Relaxed point defects in Dy5Zn3 (I4/mcm)

Each is one defect in a periodic cell, named by the atoms that it adds and removes. Nearby atoms may have rearranged, and its site needn't be the most stable one. Unless it was free, the lattice is the bulk crystal's, which may come from another functional.

One Dy vacancy (Dy39Zn24), relaxed in r2SCAN:
63
Lattice="-7.2661 -7.2661 0 7.2661 -7.2661 0 0 0 15.2377" pbc="T T T"
Zn 0.868 -11.787 0.001
Dy 3.647 -10.855 0.001
Zn -0.894 -10.008 0.001
Zn -4.579 -8.095 0.001
Zn 2.76 -8.105 0.001
Dy -0.015 -7.24 0.001
Zn -2.78 -6.354 0.001
Zn 4.567 -6.374 0.001
Zn 0.853 -4.464 0.001
Dy 3.609 -3.614 0.001
Zn -0.858 -2.636 0.001
Dy -1.217 -12.143 2.244
Dy -4.914 -6.012 2.246
Dy 1.206 -2.315 2.25
Dy 1.221 -9.643 2.295
Dy -2.426 -8.464 2.293
Dy 4.909 -8.436 2.251
Dy 2.397 -6.01 2.296
Dy -1.232 -4.818 2.296
Zn -3.651 -10.872 3.768
Zn 3.636 -10.857 3.77
Zn -0.016 -7.242 3.786
Zn 0.001 -14.484 3.948
Dy 1.254 -12.089 5.299
Dy -1.273 -9.643 5.297
Dy -4.879 -8.479 5.301
Dy 2.385 -8.484 5.301
Dy -2.4 -5.984 5.299
Dy 4.862 -5.986 5.299
Dy 1.227 -4.855 5.3
Dy -1.239 -2.347 5.299
Dy 0.035 -14.448 7.619
Zn -0.904 -11.712 7.619
Dy 3.679 -10.824 7.619
Zn 0.884 -10.019 7.619
Zn -2.804 -8.137 7.619
Zn 4.528 -8.071 7.619
Dy -0.05 -7.288 7.619
Zn 2.718 -6.401 7.619
Zn -4.472 -6.326 7.619
Zn -0.852 -4.497 7.619
Dy 3.576 -3.644 7.619
Zn 0.843 -2.71 7.619
Dy 1.254 -12.089 9.94
Dy -1.273 -9.643 9.942
Dy -4.879 -8.479 9.938
Dy 2.385 -8.484 9.938
Dy -2.4 -5.984 9.939
Dy 4.862 -5.986 9.94
Dy 1.227 -4.855 9.938
Dy -1.239 -2.347 9.94
Zn 0.001 -14.484 11.291
Zn -3.651 -10.872 11.471
Zn 3.636 -10.857 11.469
Zn -0.016 -7.242 11.453
Dy 1.221 -9.643 12.944
Dy -2.426 -8.464 12.946
Dy 2.397 -6.01 12.943
Dy -1.232 -4.818 12.943
Dy -1.217 -12.143 12.994
Dy 4.909 -8.436 12.988
Dy -4.914 -6.012 12.993
Dy 1.206 -2.315 12.989

One Zn vacancy (Dy40Zn23), relaxed in r2SCAN:
63
Lattice="-7.2661 -7.2661 0 7.2661 -7.2661 0 0 0 15.2377" pbc="T T T"
Zn 0.863 -11.757 0
Dy 3.448 -10.366 0
Zn -0.858 -10.036 0
Zn -4.548 -8.181 0
Dy 0.533 -7.452 0
Dy 7.028 -7.226 0
Zn 3.995 -6.904 0
Zn -2.694 -6.327 0
Zn 0.866 -4.553 0
Dy 3.674 -3.872 0
Zn -0.919 -2.767 0
Dy -2.366 -8.477 2.206
Dy -4.844 -5.999 2.206
Dy -1.261 -4.895 2.211
Dy -1.266 -12.165 2.313
Dy 1.255 -2.378 2.261
Dy 4.879 -8.506 2.413
Dy 2.393 -6.021 2.413
Dy 1.167 -9.733 2.456
Zn -3.627 -10.87 3.801
Zn -7.237 -7.26 3.801
Zn -0.001 -7.253 3.834
Zn -3.62 -3.634 3.834
Dy 1.252 -12.146 5.312
Dy -1.247 -9.647 5.312
Dy -4.859 -8.492 5.298
Dy 2.411 -8.488 5.341
Dy -2.377 -6.01 5.295
Dy 4.892 -6.007 5.335
Dy 1.248 -4.849 5.33
Dy -1.215 -2.385 5.33
Zn -0.859 -11.758 7.619
Dy -3.628 -10.876 7.619
Zn 0.882 -10.017 7.619
Zn -2.75 -8.119 7.619
Zn 4.524 -8.125 7.619
Dy -7.243 -7.261 7.619
Dy 0.005 -7.248 7.619
Zn -4.486 -6.383 7.619
Zn 2.774 -6.375 7.619
Zn -0.857 -4.491 7.619
Dy -3.615 -3.628 7.619
Zn 0.889 -2.744 7.619
Dy 1.252 -12.146 9.926
Dy -1.247 -9.647 9.926
Dy -4.859 -8.492 9.939
Dy 2.411 -8.488 9.897
Dy -2.377 -6.01 9.943
Dy 4.892 -6.007 9.903
Dy 1.248 -4.849 9.908
Dy -1.215 -2.385 9.908
Zn -3.627 -10.87 11.436
Zn -7.237 -7.26 11.436
Zn -0.001 -7.253 11.403
Zn -3.62 -3.634 11.403
Dy 1.167 -9.733 12.782
Dy 4.879 -8.506 12.824
Dy 2.393 -6.021 12.824
Dy -1.266 -12.165 12.925
Dy -2.366 -8.477 13.031
Dy -4.844 -5.999 13.031
Dy -1.261 -4.895 13.026
Dy 1.255 -2.378 12.977
